Relaxed crystal structures

Rb3GaO3 (C2/m), relaxed in r2SCANh:
{"group": "C2/m", "cell": {"a": 7.381, "b": 11.455, "c": 6.78, "beta": 103.68}, "sites": [["Rb", "4g", 0, 0.1941, 0], ["Rb", "4h", 0, 0.2622, 0.5], ["Rb", "4i", 0.3717, 0, 0.1539], ["Ga", "4i", 0.1642, 0, 0.6483], ["O", "4i", 0.097, 0, 0.3565], ["O", "8j", 0.2165, 0.3683, 0.2345]]}

PbGa2O4 (Ama2), relaxed in r2SCANh:
{"group": "Ama2", "cell": {"a": 8.564, "b": 9.429, "c": 5.221}, "sites": [["Pb", "4b", 0.25, 0.0291, 0], ["Ga", "8c", 0.0523, 0.1725, 0.464], ["O", "4a", 0, 0, 0.329], ["O", "4b", 0.25, 0.1889, 0.3225], ["O", "8c", 0.0611, 0.1845, 0.813]]}

GaAsO4 (P3121), relaxed in r2SCANh:
{"group": "P3_121", "cell": {"a": 5.002, "c": 11.403}, "sites": [["Ga", "3a", 0.4511, 0, "1/3"], ["As", "3b", 0.4495, 0, "5/6"], ["O", "6c", 0.0826, 0.6833, 0.283], ["O", "6c", 0.1043, 0.7057, 0.7944]]}

GaAsO4 (Cmmm), relaxed in r2SCANh:
{"group": "Cmmm", "cell": {"a": 6.484, "b": 6.084, "c": 2.865}, "sites": [["Ga", "2a", 0, 0, 0], ["As", "2c", 0.5, 0, 0.5], ["O", "4g", 0.3162, 0, 0], ["O", "4j", 0, 0.2063, 0.5]]}

YGa3(BO3)4 (R32), relaxed in r2SCANh:
{"group": "R32", "cell": {"a": 9.426, "c": 7.415}, "sites": [["Y", "3a", 0, 0, 0], ["Ga", "9d", 0.5514, 0, 0], ["B", "3b", 0, 0, 0.5], ["B", "9e", 0.4463, 0, 0.5], ["O", "9e", 0.5917, 0, 0.5], ["O", "9e", 0.8542, 0, 0.5], ["O", "18f", 0.0275, 0.2126, 0.1832]]}

SrGa2B2O7 (Cmcm), relaxed in r2SCANh:
{"group": "Cmcm", "cell": {"a": 11.687, "b": 8.357, "c": 5.689}, "sites": [["Sr", "4c", 0, 0.1834, 0.25], ["Ga", "8g", 0.2092, 0.9155, 0.25], ["B", "8g", 0.1094, 0.5961, 0.25], ["O", "4c", 0, 0.662, 0.25], ["O", "8e", 0.1301, 0, 0], ["O", "8g", 0.1305, 0.4354, 0.25], ["O", "8g", 0.1994, 0.6966, 0.25]]}

KNa2GaO3 (Pnma), relaxed in r2SCANh:
{"group": "Pnma", "cell": {"a": 6.474, "b": 6.113, "c": 10.132}, "sites": [["K", "4c", 0.159, 0.25, 0.4647], ["Na", "8d", 0.0111, 0.0096, 0.7687], ["Ga", "4c", 0.1685, 0.25, 0.0104], ["O", "4a", 0, 0, 0], ["O", "4c", 0.2796, 0.25, 0.1751], ["O", "4c", 0.3288, 0.25, 0.8628]]}
